Relaxed structures: P-3m1 MgAl2C2(10-11) on F-43m AlP(110)

5 cells of MgAl2C2(10-11) on 5 of AlP(110), with [11-2-3] along [1-1-2]; the film is strained by +0.4% and −3.3% in the plane and +1.7% along its normal. The learned potential PET-MAD placed the film on the substrate, for up to three pairs of terminations. DFT then relaxed up to 6 Å on each side of the interface, with the rest of the substrate held and the rest of the film rigid, and the same atoms of each slab alone.

The strained slab of P-3m1 MgAl2C2(10-11) alone (70 Al, 70 C and 35 Mg atoms), relaxed in r2SCAN+rVV10:
175
Lattice="3.8633 5.4636 0 -11.59 10.9272 0 0 0 30.24" pbc="T T F"
Al 0.157 1.442 6.512
Al 0.93 7.999 6.511
Al -2.161 9.092 6.511
Al -5.251 10.184 6.512
Al -8.342 11.277 6.511
C -1.072 2.875 6.979
C -4.162 3.968 6.979
C -3.389 10.523 6.979
C -6.48 11.617 6.979
C -9.571 12.709 6.979
Mg 1.22 4.102 7.056
Mg -1.871 5.195 7.056
Mg -4.961 6.287 7.056
Mg -4.189 12.843 7.055
Mg -7.279 13.936 7.055
C 3.388 5.139 7.302
C 0.297 6.232 7.301
C -2.794 7.324 7.302
C -5.885 8.417 7.302
C -8.975 9.51 7.301
Al 2.101 6.409 8.062
Al -0.99 7.502 8.062
Al -4.08 8.595 8.062
Al -7.171 9.687 8.063
Al -10.261 10.78 8.062
Al -0.877 3.272 8.951
Al -3.968 4.365 8.951
Al -3.195 10.921 8.95
Al -6.286 12.014 8.95
Al -9.377 13.107 8.951
C 0.953 3.513 9.685
C -2.138 4.605 9.686
C -5.228 5.698 9.685
C -4.456 12.254 9.686
C -7.546 13.347 9.686
Mg 3.179 4.641 9.869
Mg 0.088 5.734 9.87
Mg -3.003 6.826 9.87
Mg -6.093 7.919 9.87
Mg -9.184 9.012 9.871
C 2.304 6.859 9.988
C -0.786 7.952 9.988
C -3.877 9.045 9.988
C -6.968 10.137 9.988
C -10.058 11.23 9.988
Al 0.284 1.675 10.655
Al -2.807 2.768 10.656
Al -2.034 9.324 10.655
Al -5.125 10.417 10.655
Al -8.215 11.51 10.655
Al 1.136 3.904 11.643
Al -1.955 4.997 11.643
Al -5.045 6.09 11.643
Al -4.273 12.646 11.643
Al -7.364 13.739 11.643
C -0.112 5.268 12.333
C -3.203 6.361 12.333
C -6.293 7.453 12.333
C -5.521 14.01 12.333
C -8.611 15.102 12.333
Mg 2.105 6.398 12.472
Mg -0.986 7.491 12.472
Mg -4.076 8.584 12.472
Mg -7.167 9.676 12.472
Mg -10.258 10.769 12.472
C 0.459 2.063 12.614
C -2.631 3.156 12.614
C -1.859 9.712 12.614
C -4.949 10.805 12.614
C -8.04 11.898 12.614
Al -0.791 3.425 13.31
Al -3.881 4.517 13.31
Al -3.109 11.073 13.31
Al -6.199 12.166 13.31
Al -9.29 13.259 13.31
Al 3.156 4.586 14.281
Al 0.065 5.678 14.281
Al -3.025 6.771 14.281
Al -6.116 7.864 14.281
Al -9.207 8.957 14.281
C 1.906 5.947 14.978
C -1.185 7.04 14.978
C -4.275 8.132 14.978
C -7.366 9.225 14.978
C -10.457 10.318 14.978
Mg 0.26 1.613 15.117
Mg -2.831 2.706 15.117
Mg -2.058 9.263 15.117
Mg -5.149 10.355 15.117
Mg -8.24 11.448 15.117
C -0.613 3.835 15.259
C -3.704 4.928 15.259
C -2.931 11.484 15.259
C -6.022 12.577 15.259
C -9.113 13.67 15.259
Al 1.227 4.104 15.955
Al -1.863 5.196 15.955
Al -4.954 6.289 15.955
Al -4.181 12.845 15.955
Al -7.272 13.938 15.955
Al 2.083 6.357 16.926
Al -1.007 7.45 16.926
Al -4.098 8.543 16.926
Al -7.189 9.636 16.926
Al -10.279 10.728 16.926
C 0.061 1.163 17.622
C 0.834 7.719 17.622
C -2.257 8.812 17.622
C -5.348 9.904 17.622
C -8.439 10.997 17.622
Mg -0.813 3.385 17.762
Mg -3.904 4.478 17.762
Mg -3.131 11.034 17.762
Mg -6.222 12.127 17.762
Mg -9.312 13.22 17.762
C 1.405 4.514 17.903
C -1.686 5.607 17.903
C -4.777 6.7 17.903
C -7.867 7.792 17.903
C -7.095 14.349 17.903
Al 3.245 4.783 18.6
Al 0.155 5.875 18.6
Al -2.936 6.968 18.6
Al -6.027 8.061 18.6
Al -9.117 9.154 18.6
Al 0.237 1.552 19.58
Al 1.009 8.108 19.58
Al -2.081 9.201 19.58
Al -5.172 10.294 19.58
Al -8.263 11.386 19.58
C -1.009 2.929 20.236
C -4.1 4.021 20.236
C -3.327 10.578 20.236
C -6.418 11.671 20.236
C -9.509 12.763 20.236
Mg 1.204 4.047 20.367
Mg -1.886 5.14 20.367
Mg -4.977 6.233 20.367
Mg -4.204 12.789 20.367
Mg -7.295 13.882 20.367
C 3.429 5.173 20.556
C 0.338 6.266 20.556
C -2.753 7.359 20.556
C -5.843 8.451 20.556
C -8.934 9.544 20.556
Al 2.171 6.511 21.293
Al -0.919 7.604 21.293
Al -4.01 8.697 21.293
Al -7.101 9.789 21.293
Al -10.191 10.882 21.293
Al -0.807 3.379 22.165
Al -3.898 4.471 22.165
Al -3.125 11.028 22.165
Al -6.216 12.12 22.165
Al -9.306 13.213 22.165
C 0.995 3.55 22.937
C -2.096 4.643 22.937
C -5.187 5.736 22.937
C -4.414 12.292 22.937
C -7.505 13.385 22.937
Mg 3.17 4.593 23.197
Mg 0.079 5.686 23.197
Mg -3.012 6.778 23.197
Mg -6.102 7.871 23.197
Mg -9.193 8.964 23.197
C -1.499 1.446 23.26
C -0.727 8.002 23.26
C -3.817 9.095 23.26
C -6.908 10.188 23.26
C -9.999 11.28 23.26
Al 0.363 1.783 23.718
Al -2.728 2.876 23.718
Al -1.955 9.432 23.718
Al -5.046 10.525 23.718
Al -8.137 11.618 23.718
